Relaxed point defects in In3AlAs4 (P-43m)

Each is one defect in a periodic cell, named by the atoms that it adds and removes. Nearby atoms may have rearranged, and its site needn't be the most stable one. Unless it was free, the lattice is the bulk crystal's, which may come from another functional.

Ge in place of one As atom (Al12As47GeIn36, charge -1), relaxed in r2SCAN+rVV10:
96
Lattice="5.9717 11.9433 5.9717 5.9717 5.9717 -11.9433 -5.9717 11.9433 -5.9717" pbc="T T T"
In 0.002 14.944 -14.927
As 1.443 16.494 -13.377
In 2.979 14.926 -11.957
Al -0.006 17.902 -11.956
In 2.985 20.901 -11.97
In 3.005 8.96 -11.944
As 4.541 10.523 -10.501
As 1.423 13.374 -10.53
As -1.435 16.488 -10.516
As 4.538 16.483 -10.52
As 1.421 19.347 -10.533
As 4.535 22.459 -10.521
In 3.003 5.983 -8.956
In 6.019 8.915 -8.999
In 2.979 11.947 -8.969
In -0.005 14.92 -8.969
In 5.966 14.92 -8.962
In 2.985 17.925 -8.97
In 5.972 20.901 -8.963
In 2.986 23.895 -8.963
In -2.981 11.954 -8.945
As 4.549 7.414 -7.392
As 1.43 10.517 -7.41
As 7.38 10.523 -7.405
As -1.416 13.385 -7.4
As 4.54 13.367 -7.397
As 1.431 16.488 -7.422
As 7.4 16.483 -7.413
As 4.551 19.341 -7.402
As 1.429 22.461 -7.409
As 7.404 22.457 -7.408
As 4.55 25.312 -7.401
In 2.979 8.948 -5.981
In -2.98 8.972 -5.974
Al -0.01 11.93 -5.98
Al 5.965 11.932 -5.969
In 2.98 14.927 -5.977
In 8.947 14.912 -5.975
Al 0.004 17.903 -5.98
Al 5.977 17.906 -5.974
In 2.992 20.903 -5.977
Al 5.975 23.878 -5.975
In 2.985 26.868 -5.974
In -3.026 14.884 -5.931
As 1.418 7.403 -4.553
Ge -4.575 13.356 -4.578
As 1.414 13.375 -4.554
As -1.432 16.492 -4.568
As 10.491 16.47 -4.555
As 1.429 19.34 -4.567
As 7.402 19.344 -4.554
As -1.431 10.523 -4.532
As 4.525 10.516 -4.543
As 7.381 13.369 -4.546
As 4.537 16.489 -4.545
As 4.54 22.463 -4.543
In 0.003 2.988 -2.971
In -2.988 5.982 -2.991
In 2.976 5.976 -2.996
In -0.01 8.955 -2.997
In 5.969 8.956 -2.995
In -3.032 12.004 -3.033
In 2.976 11.954 -2.989
In -0.024 14.929 -2.991
In 5.971 14.933 -2.982
In -2.989 17.9 -2.993
In 2.982 17.924 -2.988
In 0.001 20.884 -3
In 5.973 20.896 -2.99
As 1.42 22.442 -1.455
As 1.445 4.552 -1.435
As -1.423 7.398 -1.428
As 4.55 7.395 -1.436
As 1.426 10.512 -1.436
As -1.426 13.354 -1.429
As 4.546 13.37 -1.425
As 1.424 16.487 -1.44
As 7.404 16.493 -1.435
As -1.43 19.334 -1.434
As 4.546 19.341 -1.426
Al -0.004 5.953 -0.007
In 2.985 8.949 -0.009
Al -0.004 11.937 -0.006
Al 5.971 11.934 0.003
In 2.983 14.93 -0.004
Al 0.002 17.911 -0.001
Al 5.971 17.907 0
Al 0 23.869 -0.002
As 1.421 7.397 1.417
As 4.534 10.511 1.425
As 1.417 13.371 1.413
As 7.394 13.373 1.425
As 4.539 16.485 1.428
As 1.423 19.353 1.419
In 2.979 11.957 2.977
As 4.539 13.359 4.534

Ge in place of one As atom (Al12As47GeIn36, charge +1), loosely relaxed in r2SCAN+rVV10:
96
Lattice="5.9717 11.9433 5.9717 5.9717 5.9717 -11.9433 -5.9717 11.9433 -5.9717" pbc="T T T"
Ge 1.397 19.271 -16.491
In 2.977 11.945 -14.921
In -0.005 14.935 -14.921
In 2.987 23.881 -14.91
As 4.541 13.356 -13.362
As 1.442 16.457 -13.358
As 4.55 19.303 -13.351
As 4.543 25.295 -13.358
In 2.993 8.951 -11.941
Al 5.972 11.938 -11.934
In 2.982 14.919 -11.929
Al 0.014 17.907 -11.948
Al 5.977 17.895 -11.927
In 2.996 20.891 -11.949
Al 5.974 23.875 -11.929
As 4.531 10.522 -10.512
As 1.41 13.355 -10.491
As 7.404 13.356 -10.506
As -1.433 16.473 -10.509
As 4.541 16.466 -10.504
As 1.429 19.331 -10.51
As 7.39 19.339 -10.516
As 4.536 22.447 -10.508
As 7.394 25.312 -10.508
In 2.991 5.973 -8.961
In 6.033 8.99 -9.01
In 2.987 17.906 -8.955
In 8.941 17.914 -8.964
In 2.985 23.885 -8.956
In 2.982 11.947 -8.94
In -0.02 14.925 -8.934
In 5.972 14.914 -8.948
In 0.007 20.89 -8.949
In 5.965 20.893 -8.948
As 4.576 7.395 -7.428
As 1.431 10.5 -7.393
As 7.393 10.515 -7.378
As -1.462 13.347 -7.356
As 4.545 13.358 -7.386
As 1.43 16.465 -7.393
As 7.397 16.474 -7.401
As 4.543 19.323 -7.391
As 10.495 19.321 -7.41
As 1.431 22.447 -7.394
As 7.396 22.449 -7.396
As 4.538 25.3 -7.393
Al 0.004 5.955 -5.955
In -2.982 8.957 -5.96
In 3.004 8.951 -5.976
Al 5.965 11.935 -5.95
In 2.987 14.916 -5.952
In 8.942 14.907 -5.973
Al 0.019 17.903 -5.963
Al 5.974 17.897 -5.962
In 2.995 20.896 -5.969
Al 5.968 23.874 -5.964
In 2.983 26.865 -5.97
Al 0 11.916 -5.947
In -3.008 14.954 -5.908
As 1.449 7.376 -4.538
As -1.411 10.477 -4.516
As 4.538 10.499 -4.525
As 1.424 13.359 -4.529
As 7.385 13.361 -4.53
As -1.412 16.484 -4.52
As 4.542 16.477 -4.531
As 10.488 16.456 -4.545
As 1.44 19.328 -4.544
As 7.397 19.338 -4.543
As 4.538 22.451 -4.528
In 0 2.975 -2.962
In 3.005 5.97 -2.972
In 0.016 8.937 -2.969
In 2.984 11.941 -2.967
In -2.991 11.963 -3.009
In 0.001 14.918 -2.95
In 5.97 14.927 -2.969
In 2.991 17.914 -2.97
In -0.008 20.87 -2.992
In 5.968 20.89 -2.975
In 2.97 23.879 -2.976
As 1.434 4.533 -1.418
As 4.554 7.382 -1.409
As 1.436 10.497 -1.416
As 4.548 13.36 -1.414
As 1.438 16.48 -1.415
As 7.407 16.484 -1.425
As 4.551 19.329 -1.412
As 1.421 22.417 -1.446
In 2.993 8.948 0.014
Al 5.975 11.928 0.01
In 2.994 14.925 0.018
As 4.541 10.505 1.439
As 7.395 13.365 1.436
As 4.545 16.478 1.449
Al 5.956 11.912 5.952

Ge in place of one As atom (Al12As47GeIn36, atomic moments summing to 0.6 μB), relaxed in r2SCAN+rVV10:
96
Lattice="5.9717 11.9433 5.9717 5.9717 5.9717 -11.9433 -5.9717 11.9433 -5.9717" pbc="T T T"
Ge 1.408 19.276 -16.504
In 0.009 14.935 -14.922
As 1.459 16.472 -13.371
In 3.003 20.889 -11.95
In 3.007 8.946 -11.941
In 2.992 14.915 -11.938
Al 0.021 17.891 -11.948
As 4.549 10.511 -10.506
As 1.427 13.356 -10.505
As -1.422 16.473 -10.51
As 4.552 16.47 -10.51
As 1.437 19.331 -10.519
As 4.548 22.451 -10.511
In 3.001 5.97 -8.96
In 0.008 8.945 -8.953
In 6.04 8.951 -8.996
In 2.995 11.938 -8.952
In 5.981 14.91 -8.954
In 2.999 17.909 -8.96
In 0.015 20.886 -8.954
In 5.98 20.893 -8.953
In 2.995 23.886 -8.956
In -2.986 11.938 -8.947
In -0.003 14.915 -8.945
As 4.579 7.389 -7.412
As 1.443 10.501 -7.399
As 7.403 10.512 -7.387
As -1.433 13.354 -7.371
As 4.555 13.356 -7.39
As 1.442 16.471 -7.405
As 7.407 16.474 -7.406
As 4.558 19.329 -7.395
As 7.411 22.449 -7.399
As 1.441 22.45 -7.4
As 4.556 25.304 -7.395
Al 0.01 5.953 -5.963
In 3.007 8.941 -5.979
In -2.974 8.96 -5.967
Al 0.008 11.913 -5.958
Al 5.975 11.925 -5.958
In 2.996 14.915 -5.964
In 8.95 14.9 -5.974
Al 0.022 17.896 -5.971
Al 5.984 17.896 -5.967
In 3.002 20.894 -5.972
Al 5.98 23.87 -5.967
In 2.994 26.86 -5.971
In -3 14.917 -5.906
As 1.443 19.33 -4.555
As 1.449 7.379 -4.546
As -1.411 10.492 -4.521
As 4.544 10.499 -4.533
As 1.433 13.36 -4.541
As 7.391 13.36 -4.536
As -1.407 16.484 -4.537
As 4.548 16.479 -4.536
As 10.497 16.455 -4.55
As 7.406 19.336 -4.547
As 4.548 22.454 -4.534
In 0.009 2.973 -2.965
In -2.981 5.972 -2.983
In 3.002 5.962 -2.978
In 0.016 8.936 -2.983
In 2.991 11.938 -2.976
In -2.994 11.984 -3.019
In 0.007 14.917 -2.968
In 5.976 14.923 -2.975
In -2.976 17.9 -2.977
In 2.996 17.916 -2.978
In 0.001 20.869 -2.998
As 1.427 22.423 -1.452
As 1.449 4.53 -1.42
As -1.416 7.386 -1.421
As 4.562 7.383 -1.421
As 1.44 10.498 -1.425
As -1.409 13.343 -1.416
As 4.555 13.359 -1.418
As 1.443 16.481 -1.425
As 7.413 16.483 -1.43
As -1.418 19.324 -1.421
As 4.559 19.332 -1.418
Al 0.009 5.952 0.002
In 2.997 8.939 0.003
Al 0.012 11.924 0.006
Al 5.982 11.925 0.007
In 2.998 14.921 0.009
Al 0.014 17.903 0.01
Al -0.007 23.847 -0.016
As 1.436 7.382 1.428
As 4.544 10.503 1.431
As 1.426 13.365 1.421
As 7.403 13.365 1.43
As 4.552 16.476 1.441
As 1.434 19.345 1.431
In 2.98 11.943 2.977
As 4.538 13.348 4.533

Cr in place of one In atom (Al6As24CrIn17, charge +3, atomic moments summing to 2 μB), loosely relaxed in r2SCAN+rVV10:
48
Lattice="-5.9717 -5.9717 5.9717 -5.9717 5.9717 5.9717 -5.9717 0 -11.9433" pbc="T T T"
As -7.254 1.559 -7.516
As -10.495 -1.401 -7.398
As -10.543 4.576 -7.347
In -8.962 -2.994 -5.962
Al -5.916 0.029 -6.01
In -8.949 2.981 -5.983
Al -11.913 -0.027 -5.936
As -7.37 -1.402 -4.592
As -10.496 1.422 -4.544
As -4.546 1.465 -4.547
As -13.375 4.538 -4.538
As -10.665 -4.401 -4.419
As -13.23 -1.55 -4.416
Cr -11.949 -2.973 -2.978
In -14.929 -0.041 -2.955
In -8.952 -0.043 -3.014
In -2.985 0.014 -2.986
In -11.936 2.986 -2.991
In -5.99 2.98 -2.967
As -10.653 -1.547 -1.553
As -4.541 -1.422 -1.436
As -13.381 1.431 -1.428
As -7.42 1.393 -1.434
As -10.503 4.538 -1.437
In -8.956 -2.994 -0.036
Al -11.968 -0.024 -0.035
Al -5.967 0.001 -0.001
Al -0.052 0.038 0.039
In -8.943 2.973 -0.003
As -13.387 -1.399 1.43
As -7.399 -1.431 1.408
As -10.505 1.385 1.387
As -7.399 4.546 1.439
As -4.565 1.444 1.451
In -11.907 2.976 2.946
In -5.945 -2.991 2.963
In -14.942 0.032 3.009
In -8.957 -0.022 2.986
In -2.968 0.025 2.959
In -5.997 2.978 3.027
As -7.394 -4.504 4.544
As -13.343 1.445 4.522
As -10.514 -1.429 4.565
As -7.4 1.385 4.584
In -8.959 -2.994 6.002
Al -11.948 0 5.977
In -8.969 2.973 5.97
As -10.489 1.394 7.404

Cr in place of one In atom (Al6As24CrIn17, charge +1, atomic moments summing to 2 μB), loosely relaxed in r2SCAN+rVV10:
48
Lattice="-5.9717 -5.9717 5.9717 -5.9717 5.9717 5.9717 -5.9717 0 -11.9433" pbc="T T T"
In -8.919 0.031 -8.983
As -7.284 1.545 -7.506
In -8.981 -2.969 -5.968
Al -11.905 -0.016 -5.957
Al -5.939 0.032 -5.993
In -8.931 3.004 -5.977
As -7.395 -1.41 -4.578
As -10.492 1.435 -4.549
As -4.546 1.448 -4.529
As -10.636 -4.417 -4.429
As -13.245 -1.536 -4.442
Cr -11.947 -2.972 -2.978
In -14.906 -0.032 -2.967
In -8.972 -0.032 -3.005
In -2.984 -0.002 -2.988
In -11.939 2.994 -2.987
In -5.985 2.986 -2.959
As -10.639 -1.532 -1.528
As -16.489 -1.404 -1.391
As -4.541 -1.435 -1.439
As -13.388 1.439 -1.421
As -7.426 1.397 -1.432
As -10.508 4.537 -1.42
In -8.971 -3.006 -0.026
Al -11.979 -0.015 -0.013
Al -5.97 -0.007 -0.005
In -8.947 2.973 0.008
As -7.414 -1.437 1.404
As -10.508 1.395 1.406
As -4.554 1.435 1.44
As -7.397 4.533 1.441
As -13.39 -1.406 1.457
In -5.95 -2.989 2.956
In -14.965 0.035 3.009
In -8.955 -0.017 2.986
In -11.932 2.986 2.951
In -5.973 2.986 3.021
As -7.393 -4.524 4.527
As -4.522 -1.408 4.517
As -13.355 1.436 4.532
As -10.497 -1.435 4.567
As -7.397 1.395 4.565
Al -6.003 -5.936 5.996
In -8.939 -3.006 5.994
Al -11.943 -0.008 5.979
In -8.962 2.972 5.959
As -10.482 1.396 7.401
As -7.403 4.534 7.391

Cr in place of one In atom (Al6As24CrIn17, charge -1, atomic moments summing to 3.3 μB), relaxed in r2SCAN+rVV10:
48
Lattice="-5.9717 -5.9717 5.9717 -5.9717 5.9717 5.9717 -5.9717 0 -11.9433" pbc="T T T"
In -8.853 0.029 -8.935
As -7.232 1.456 -7.434
In -8.855 2.947 -6.001
In -9.054 -3.024 -5.948
Al -6.02 -0.038 -5.924
As -10.484 1.453 -4.563
As -10.679 -4.516 -4.513
As -7.475 -1.461 -4.511
As -13.187 -1.448 -4.526
As -4.566 1.422 -4.524
Cr -11.932 -2.976 -2.984
In -6.016 -2.985 -2.957
In -14.831 -0.042 -3.033
In -2.986 0.006 -2.987
In -11.94 2.982 -2.987
In -5.983 2.992 -2.96
In -9.047 -0.038 -2.94
As -16.409 -1.459 -1.462
As -10.693 -1.441 -1.443
As -4.55 -1.427 -1.428
As -7.419 1.406 -1.424
As -13.394 1.453 -1.41
As -10.53 4.531 -1.396
In -9.051 -2.949 -0.037
Al -11.96 0.038 0.04
Al -5.958 0.011 0.013
In -8.955 2.977 0.008
As -7.416 -1.437 1.406
As -4.478 1.427 1.421
As -7.393 4.542 1.43
As -13.388 -1.401 1.471
As -10.521 1.454 1.467
In -5.951 -2.981 2.963
In -15.029 0.029 2.961
In -8.955 -0.005 2.987
In -5.923 2.986 2.957
As -7.373 -4.553 4.521
As -4.522 -1.398 4.505
As -7.39 1.454 4.506
As -10.495 -1.433 4.57
As -13.433 1.427 4.551
Al -5.953 0.038 5.937
In -8.858 -2.952 6.006
Al -11.957 0.011 5.964
In -8.961 2.976 5.961
As -10.491 1.403 7.398
As -7.382 4.528 7.366
Al -11.895 -0.041 11.896

Cr in place of one In atom (Al6As24CrIn17, charge -3, atomic moments summing to 3.4 μB), loosely relaxed in r2SCAN+rVV10:
48
Lattice="-5.9717 -5.9717 5.9717 -5.9717 5.9717 5.9717 -5.9717 0 -11.9433" pbc="T T T"
In -8.872 0.041 -8.896
As -7.236 1.471 -7.455
As -10.485 -1.41 -7.393
In -8.88 2.895 -6.03
In -9.036 -3.075 -5.922
Al -6.016 -0.031 -5.95
As -13.362 4.535 -4.55
As -10.691 -4.486 -4.481
As -13.248 -1.452 -4.51
As -7.451 -1.47 -4.526
As -10.486 1.423 -4.549
As -4.546 1.401 -4.543
In -6.012 -2.986 -2.955
Cr -11.955 -2.937 -2.981
In -2.984 -0.015 -2.987
In -11.928 2.965 -2.982
In -9.005 -0.043 -2.922
As -10.637 -1.463 -1.463
As -16.429 -1.461 -1.444
As -4.563 -1.416 -1.416
As -13.386 1.429 -1.42
As -7.389 1.449 -1.427
As -10.514 4.553 -1.414
In -9.031 -2.936 -0.044
Al -17.872 -0.029 -0.014
Al -11.936 0.006 0.002
Al -5.969 0.025 0.022
In -8.967 2.994 0.007
As -13.405 -1.413 1.419
As -7.402 -1.438 1.42
As -4.479 1.421 1.428
As -7.38 4.545 1.426
As -10.523 1.44 1.46
In -15.009 0.053 2.91
In -11.94 -2.955 2.952
In -5.953 -2.965 3.008
In -8.955 -0.016 2.989
In -5.921 2.987 2.961
As -7.389 -4.567 4.539
As -13.43 1.417 4.545
As -7.385 1.444 4.513
As -10.518 -1.432 4.56
In -8.878 -2.934 6.01
Al -11.952 0.017 5.955
Al -5.97 0.015 5.969
In -8.944 2.997 5.957
As -10.518 1.442 7.391
In -8.903 -0.032 8.898

Cr in place of one In atom (Al6As24CrIn17, charge -2, atomic moments summing to 3.8 μB), relaxed in r2SCAN+rVV10:
48
Lattice="-5.9717 -5.9717 5.9717 -5.9717 5.9717 5.9717 -5.9717 0 -11.9433" pbc="T T T"
In -8.888 0.022 -8.899
As -7.269 1.474 -7.465
As -10.501 -1.422 -7.396
Al -6.032 -0.012 -5.964
In -8.884 2.917 -6.02
In -9.026 -3.054 -5.926
As -10.499 1.435 -4.551
As -10.642 -4.497 -4.479
As -13.255 -1.471 -4.508
As -7.453 -1.448 -4.522
As -4.55 1.416 -4.546
Cr -11.941 -2.958 -2.986
In -6.011 -2.981 -2.964
In -14.857 -0.038 -3.042
In -2.985 0.006 -2.987
In -11.941 2.975 -2.985
In -9.025 -0.039 -2.932
As -10.627 -1.469 -1.464
As -16.429 -1.447 -1.449
As -4.548 -1.426 -1.421
As -13.381 1.434 -1.42
As -7.398 1.425 -1.433
As -10.523 4.546 -1.416
In -9.021 -2.936 -0.036
Al -17.852 -0.013 -0.006
Al -11.923 0 -0.002
Al -5.961 0.019 0.019
In -8.961 2.983 -0.006
As -13.381 -1.425 1.426
As -7.402 -1.43 1.427
As -4.487 1.424 1.429
As -7.393 4.543 1.423
As -10.524 1.452 1.454
In -14.994 0.022 2.925
In -11.946 -2.977 2.977
In -5.962 -2.978 2.996
In -8.955 0.011 2.987
In -5.927 2.992 2.964
As -7.388 -4.558 4.545
As -10.509 -1.427 4.548
As -13.423 1.424 4.543
As -7.384 1.453 4.519
In -8.889 -2.936 6.004
Al -11.953 0.019 5.957
Al -5.987 0.001 5.979
In -8.951 2.983 5.974
As -10.512 1.426 7.403
As -7.389 4.543 7.389

Cr in place of one In atom (Al6As24CrIn17, atomic moments summing to 2.7 μB), loosely relaxed in r2SCAN+rVV10:
48
Lattice="-5.9717 -5.9717 5.9717 -5.9717 5.9717 5.9717 -5.9717 0 -11.9433" pbc="T T T"
In -8.862 0.075 -8.97
As -7.28 1.578 -7.454
As -10.483 4.52 -7.407
In -8.977 -2.991 -6.009
Al -11.911 -0.035 -5.965
Al -5.985 0.043 -5.966
In -8.933 2.979 -5.946
As -10.641 -4.453 -4.559
As -7.432 -1.42 -4.562
As -13.217 -1.565 -4.478
As -10.508 1.42 -4.535
As -4.559 1.441 -4.51
Cr -11.858 -3.002 -2.981
In -5.988 -2.971 -2.991
In -14.85 -0.08 -3.005
In -9.034 -0.078 -2.961
In -2.987 -0.009 -2.992
In -11.943 2.994 -2.987
In -6.011 2.987 -2.955
As -10.679 -1.501 -1.419
As -4.54 -1.435 -1.425
As -13.372 1.422 -1.432
As -7.444 1.384 -1.431
As -10.536 4.56 -1.411
In -8.994 -2.975 0.006
Al -11.973 0.01 0.045
Al -5.967 -0.001 0.002
In -8.961 2.985 -0.008
As -7.404 -1.427 1.424
As -10.513 1.439 1.441
As -4.521 1.435 1.417
As -7.397 4.528 1.43
As -13.419 -1.39 1.486
In -5.93 -2.984 2.956
In -8.958 -0.002 2.994
In -15.022 0.075 2.985
In -5.959 2.967 2.99
As -7.387 -4.536 4.5
As -4.494 -1.387 4.491
As -13.396 1.447 4.545
As -10.51 -1.433 4.558
As -7.388 1.404 4.564
In -8.913 -2.984 5.971
Al -11.951 0.004 5.97
In -8.954 2.975 5.977
As -10.471 1.383 7.407
As -7.38 4.551 7.375
Al -11.932 -0.001 11.891

Cr in place of one In atom (Al6As24CrIn17, charge +2, atomic moments summing to 1.4 μB), loosely relaxed in r2SCAN+rVV10:
48
Lattice="-5.9717 -5.9717 5.9717 -5.9717 5.9717 5.9717 -5.9717 0 -11.9433" pbc="T T T"
As -7.249 1.555 -7.514
As -10.495 -1.413 -7.416
As -10.534 4.565 -7.361
In -8.956 -2.971 -5.967
Al -11.902 -0.022 -5.955
Al -5.919 0.025 -5.998
In -8.945 3.002 -5.986
As -7.372 -1.412 -4.585
As -10.486 1.418 -4.551
As -4.541 1.458 -4.544
As -13.365 4.534 -4.545
As -10.659 -4.406 -4.428
As -13.224 -1.55 -4.428
Cr -11.945 -2.978 -2.983
In -14.92 -0.042 -2.964
In -8.955 -0.043 -3.014
In -2.979 0.003 -2.99
In -11.934 2.975 -2.993
In -5.984 2.976 -2.964
As -10.652 -1.546 -1.548
As -4.535 -1.429 -1.436
As -13.385 1.423 -1.428
As -7.417 1.388 -1.433
As -10.504 4.534 -1.436
In -8.956 -3.004 -0.033
Al -11.968 -0.019 -0.022
Al -5.964 -0.008 -0.002
In -8.941 2.967 0
As -13.378 -1.411 1.44
As -7.404 -1.438 1.403
As -10.503 1.386 1.396
As -4.557 1.438 1.448
As -7.394 4.536 1.434
In -11.911 2.984 2.948
In -5.944 -2.992 2.955
In -14.945 0.027 3.001
In -8.953 -0.021 2.983
In -2.958 0.023 2.959
In -5.987 2.982 3.02
As -7.39 -4.511 4.536
As -13.345 1.44 4.518
As -10.502 -1.435 4.562
As -7.394 1.383 4.57
Al -6.011 -5.936 5.995
In -8.954 -3.004 5.992
Al -11.945 -0.009 5.97
In -8.963 2.967 5.962
As -10.486 1.389 7.396

Pd in place of one Al atom (Al5As24In18Pd, charge -1, atomic moments summing to 1.3 μB), relaxed in r2SCAN+rVV10:
48
Lattice="-5.9717 -5.9717 5.9717 -5.9717 5.9717 5.9717 -5.9717 0 -11.9433" pbc="T T T"
As -7.397 1.419 -7.415
In -8.975 -3.019 -5.958
Al -5.968 0.006 -5.981
In -8.944 3.012 -6.022
As -10.552 -4.605 -4.599
As -7.413 -1.42 -4.557
As -10.521 1.482 -4.556
As -4.537 1.441 -4.544
In -11.92 -3.027 -3.024
In -5.981 -2.967 -2.987
In -14.863 -0.033 -3.042
In -8.975 0.025 -3.009
In -2.975 0.021 -2.969
In -11.985 3.033 -3.003
As -16.405 -1.374 -1.483
As -10.525 -1.422 -1.448
As -4.549 -1.422 -1.43
As -13.368 1.433 -1.441
As -7.4 1.434 -1.438
As -10.508 4.548 -1.434
In -8.96 -2.956 -0.001
Al -11.948 0.01 -0.003
Al -5.972 0.007 0.004
In -8.957 2.989 -0.002
As -13.369 -1.423 1.429
As -7.394 -1.426 1.449
As -10.515 1.434 1.436
As -4.549 1.432 1.436
As -7.408 4.548 1.433
As -1.511 -1.367 1.481
In -11.935 -2.966 2.985
In -5.993 -3.028 3.021
In -14.941 0.02 2.967
In -8.942 0.026 3.007
In -3.054 -0.028 3.039
In -5.929 3.03 2.997
As -13.382 1.443 4.542
As -7.369 -4.603 4.6
As -10.507 -1.415 4.555
As -4.585 -1.446 4.585
As -7.395 1.482 4.554
In -8.945 -3.015 5.95
Al -11.951 0.01 5.981
Al -5.974 0.026 5.972
In -8.969 3.016 6.017
Pd -5.972 5.823 5.967
As -7.36 -1.449 7.357
As -10.516 1.42 7.414

Pd in place of one Al atom (Al5As24In18Pd, charge +1), relaxed in r2SCAN+rVV10:
48
Lattice="-5.9717 -5.9717 5.9717 -5.9717 5.9717 5.9717 -5.9717 0 -11.9433" pbc="T T T"
As -7.418 1.44 -7.402
In -8.956 -3.037 -6.009
Al -5.99 0.007 -5.964
In -8.934 3.045 -5.981
As -10.549 -4.669 -4.64
As -7.439 -1.443 -4.564
As -10.515 1.498 -4.565
As -4.539 1.44 -4.537
In -14.799 0.005 -3.108
In -11.944 -3.066 -3.044
In -5.984 -2.975 -3.001
In -8.969 0.024 -3.01
In -3.018 -0.036 -2.987
In -11.933 3.083 -3.032
As -10.515 -1.458 -1.484
As -16.354 -1.286 -1.501
As -13.339 1.459 -1.494
As -4.588 -1.413 -1.42
As -7.4 1.424 -1.43
As -10.511 4.567 -1.417
In -8.96 -2.969 -0.003
Al -11.925 0.015 -0.046
Al -5.994 0.01 0.044
In -8.957 2.98 -0.003
As -13.328 -1.412 1.418
As -10.513 1.425 1.428
As -7.406 4.57 1.418
As -7.402 -1.463 1.484
As -1.567 -1.276 1.506
As -4.582 1.462 1.487
In -5.966 -3.065 3.04
In -11.93 -2.974 2.998
In -14.899 -0.041 2.985
In -8.947 0.023 3.005
In -5.985 3.08 3.026
In -3.119 0.02 3.106
As -13.381 1.441 4.532
As -7.369 -4.666 4.642
As -4.608 -1.465 4.606
As -10.482 -1.436 4.562
As -7.403 1.497 4.563
In -8.963 -3.035 5.998
Al -11.93 0.012 5.964
Al -5.974 0.045 5.972
In -8.975 3.049 5.981
Pd -5.972 5.753 5.97
As -7.337 -1.469 7.335
As -10.494 1.438 7.404

Pd in place of one Al atom (Al5As24In18Pd, charge +3), relaxed in r2SCAN+rVV10:
48
Lattice="-5.9717 -5.9717 5.9717 -5.9717 5.9717 5.9717 -5.9717 0 -11.9433" pbc="T T T"
As -7.411 1.43 -7.408
In -8.936 -2.983 -6.012
Al -5.99 -0.01 -5.966
In -8.967 2.977 -5.937
As -10.541 -4.611 -4.585
As -10.516 1.413 -4.551
As -4.552 1.428 -4.556
As -7.416 -1.443 -4.541
In -11.979 -2.992 -2.992
In -3.042 -0.058 -3.022
In -8.945 -0.007 -2.978
In -11.886 2.983 -2.993
In -5.981 2.964 -2.99
As -10.504 -1.454 -1.454
As -13.381 1.429 -1.455
As -4.577 -1.43 -1.423
As -7.399 1.421 -1.428
As -10.522 4.556 -1.426
In -8.965 -3.005 -0.014
Al -11.938 -0.012 -0.035
Al -5.998 -0.007 0.019
Pd -0.018 -0.007 0.004
In -8.967 2.962 -0.012
As -7.428 -1.454 1.432
As -13.356 -1.435 1.406
As -1.425 -1.395 1.397
As -10.531 1.421 1.41
As -4.556 1.432 1.444
As -7.41 4.555 1.409
In -5.96 -2.989 2.97
In -14.888 -0.063 2.998
In -8.986 -0.009 2.957
In -3.021 0.024 3.009
In -11.95 2.967 2.97
In -6.047 2.985 2.978
As -4.562 -1.459 4.546
As -10.513 -1.446 4.519
As -13.378 1.425 4.531
As -7.419 1.413 4.535
As -7.388 -4.612 4.566
Al -11.94 -0.016 5.944
In -8.968 2.977 5.918
In -8.992 -2.989 5.994
Al -5.983 -0.005 5.966
As -7.408 -1.453 7.386
As -10.531 1.428 7.393
In -8.946 0.031 8.915
As -10.556 -1.374 10.549

Pd in place of one Al atom (Al5As24In18Pd, charge -3), relaxed in r2SCAN+rVV10:
48
Lattice="-5.9717 -5.9717 5.9717 -5.9717 5.9717 5.9717 -5.9717 0 -11.9433" pbc="T T T"
As -7.377 1.398 -7.451
As -10.524 -1.434 -7.379
As -10.553 4.562 -7.351
In -8.96 2.975 -6.075
Pd -11.921 -5.94 -5.965
Al -11.936 0 -5.963
Al -5.945 0.021 -6.01
In -8.977 -2.979 -5.887
As -10.528 -4.549 -4.551
As -13.348 -1.437 -4.552
As -4.541 1.457 -4.565
As -13.312 4.568 -4.585
As -7.36 -1.379 -4.535
As -10.517 1.463 -4.54
In -11.867 -2.985 -2.997
In -8.969 0.029 -2.997
In -2.948 0.084 -2.969
In -12.051 2.977 -2.983
In -5.962 -2.944 -2.947
In -14.941 -0.106 -2.939
As -10.51 4.528 -1.453
As -10.528 -1.365 -1.392
As -4.488 -1.423 -1.416
As -13.411 1.408 -1.379
As -7.39 1.454 -1.44
In -8.952 -2.926 0.009
Al -5.932 0.024 -0.03
In -8.953 3.009 0.007
Al -11.973 0.025 0.051
As -13.415 -1.426 1.434
As -7.378 -1.364 1.413
As -4.488 1.409 1.392
As -10.518 1.458 1.457
As -7.393 4.525 1.468
In -2.961 -0.109 2.946
In -6.032 -2.987 3.012
In -11.944 -2.947 2.967
In -8.941 0.031 3.012
In -14.95 0.086 2.984
In -5.852 2.973 2.995
As -7.36 -4.56 4.567
As -10.542 -1.382 4.553
As -13.359 1.456 4.587
As -7.384 1.459 4.553
In -8.916 -2.985 5.892
Al -11.954 0.02 6.03
In -8.934 2.979 6.083
As -10.519 1.404 7.46
